Relaxed point defects in Y5Ni10Ir2 (Imm2)

Each is one defect in a periodic cell, named by the atoms that it adds and removes. Nearby atoms may have rearranged, and its site needn't be the most stable one. Unless it was free, the lattice is the bulk crystal's, which may come from another functional.

One interstitial He atom (HeIr2Ni10Y5), relaxed in r2SCAN with the lattice free:
18
Lattice="5.0297 -0.0007 0 -2.5138 -7.5725 -3.5883 0.0021 -15.1455 -14.3535" pbc="T T T"
He 2.519 -22.569 -17.815
Ni 0.005 -21.353 -16.792
Y 2.52 -20.452 -16.32
Ni 1.289 -17.592 -15.223
Ni 3.751 -17.593 -15.223
Ni 2.522 -16.229 -13.205
Y 0.006 -17.124 -12.736
Ni -1.308 -15.003 -11.38
Ni 1.318 -15.003 -11.38
Y 2.519 -12.489 -10.642
Ni 0.004 -13.743 -9.77
Ir 0.004 -11.203 -9.81
Y 0.005 -9.945 -7.055
Ni 2.519 -8.691 -6.183
Y 0.004 -7.433 -4.898
Ni 1.233 -4.841 -4.458
Ni 3.801 -4.842 -4.457
Ir 0.003 -3.66 -2.634
